Relaxed surfaces of InZnAlO4 (R3m)

Miller indices refer to the conventional cell with roughly a = 3.3 Å, c = 25.9 Å. A slab's termination, or an adsorbate's site, needn't be the most stable one. Unless it was free, the lattice is the bulk crystal's, which may come from another functional.

A (10-11) slab (4 Al, 4 In, 16 O and 4 Zn atoms), relaxed in r2SCAN with the first 14 atoms held:
28
Lattice="3.2536 0 0 -1.6268 8.5849 0 0 0 24.37" pbc="T T F"
O 1.627 7.738 9.971
Zn 1.627 5.785 10.186
O 1.627 3.294 10.46
In 1.627 0.342 10.785
O 0 5.267 11.188
Al 0 3.398 11.393
O 0 1.534 11.598
O 0 8.046 12.772
Zn 0 6.093 12.987
O 0 3.603 13.261
In 0 0.65 13.586
O 1.627 5.576 13.988
Al 1.627 3.706 14.194
O 1.627 1.843 14.399
O 0 7.477 7.123
Zn 0 5.61 7.592
O 0 3.088 7.859
In 1.627 8.556 7.934
O 1.627 5.059 8.382
Al 1.627 3.074 8.552
O 1.627 1.158 8.754
O 1.627 8.458 15.819
Zn 1.627 6.434 15.931
O 1.627 3.812 15.983
In 1.627 1.193 16.461
Al 0 3.991 16.76
O 0 5.736 16.85
O 0 2.292 17.365

A (11-20) slab (7 Al, 7 In, 28 O and 7 Zn atoms), relaxed in r2SCAN:
49
Lattice="5.6354 0 0 1.8785 8.5333 0 0 0 24.1008" pbc="T T F"
O 1.956 1.197 7.035
O 1.894 4.678 7.082
O 5.937 7.594 7.119
In 5.647 0.411 7.269
O 5.58 2.738 7.366
Al 1.702 2.947 7.415
Zn 5.975 5.721 7.392
O 4.733 4.917 8.693
Zn 2.837 5.489 8.674
O 2.831 7.491 8.673
In 4.7 8.528 8.672
Al 4.637 3.003 8.849
O 2.793 3.002 8.894
O 4.591 1.117 8.984
O 1.813 1.096 10.397
O 1.871 4.906 10.375
Zn 5.603 5.484 10.441
O 5.584 7.436 10.406
In 7.491 8.473 10.432
Al 1.828 2.983 10.455
O 5.598 3.055 10.453
In 2.79 0.037 12.05
O 4.671 1.107 12.05
O 2.764 2.988 12.05
Al 4.653 2.976 12.05
O 4.638 4.87 12.05
Zn 2.766 5.477 12.05
O 2.801 7.434 12.05
Al 1.828 2.983 13.646
O 5.598 3.055 13.648
O 1.813 1.096 13.703
O 1.871 4.906 13.726
Zn 5.603 5.484 13.66
O 5.584 7.436 13.694
In 7.491 8.473 13.669
O 4.591 1.117 15.117
O 2.793 3.002 15.207
Al 4.637 3.003 15.252
O 4.733 4.917 15.408
Zn 2.837 5.489 15.427
O 2.831 7.491 15.427
In 4.7 8.528 15.429
O 5.58 2.738 16.734
Al 1.702 2.947 16.685
Zn 5.975 5.721 16.709
In 5.647 0.411 16.832
O 1.894 4.678 17.019
O 5.937 7.594 16.982
O 1.956 1.197 17.066

A (10-14) slab (4 Al, 4 In, 16 O and 4 Zn atoms), relaxed in r2SCAN with the first 11 atoms held:
28
Lattice="3.2536 0 0 0 9.3238 0 0 0 24.7006" pbc="T T F"
O 1.627 3.885 10.758
O 0 5.985 10.86
O 0 9.112 11.536
Al 0 4.264 11.618
In 1.627 1.166 11.955
Zn 0 7.313 12.328
O 0 2.548 12.373
O 0 5.02 13.337
O 1.627 7.121 13.439
O 1.627 0.923 14.115
Al 1.627 5.399 14.197
Zn 0 4.856 7.529
O 1.627 5.467 7.893
O 0 3.119 8.484
O 1.627 8.011 8.9
Al 1.627 2.958 9.229
In 0 9.145 9.424
O 1.627 1.272 9.699
Zn 1.627 6.269 9.754
In 0 2.29 14.722
O 1.627 3.687 14.903
Zn 1.627 8.513 15.064
O 1.627 6.053 15.857
O 0 8.154 16.096
Al 0 6.484 16.588
O 0 2.483 16.87
In 1.627 3.797 17.164
O 0 5.153 17.738

A (10-17) slab (5 Al, 5 In, 20 O and 5 Zn atoms), relaxed in r2SCAN with the first 14 atoms held:
35
Lattice="3.2536 0 0 -1.6268 10.7724 0 0 0 26.6849" pbc="T T F"
Zn 0 7.804 11.634
Al 0 4.673 11.675
O 0 0.308 12.667
In 1.627 1.746 12.744
O 0 3.188 12.819
O 1.627 7.883 12.759
O 0 5.819 13.163
Al 1.627 6.393 13.907
Zn 1.627 9.523 13.866
O 1.627 2.027 14.899
In 0 3.466 14.976
O 0 9.603 14.991
O 1.627 4.908 15.051
O 1.627 7.539 15.395
Zn 0 4.599 7.609
O 1.627 5.483 7.671
O 0 3.031 8.837
Zn 1.627 6.148 9.468
Al 1.627 2.841 9.628
O 0 9.27 10.314
O 1.627 1.297 10.444
O 0 6.181 10.461
In 1.627 10.522 10.63
O 1.627 4.156 10.866
Al 0 8.001 16.096
Zn 1.627 0.587 16.29
O 0 3.744 17.09
O 0 6.556 17.233
O 0 0.416 17.326
In 1.627 5.06 17.421
O 0 9.082 17.537
Al 1.627 9.654 18.15
In 0 7.197 19.368
O 1.627 5.856 19.45
O 1.627 8.645 19.589
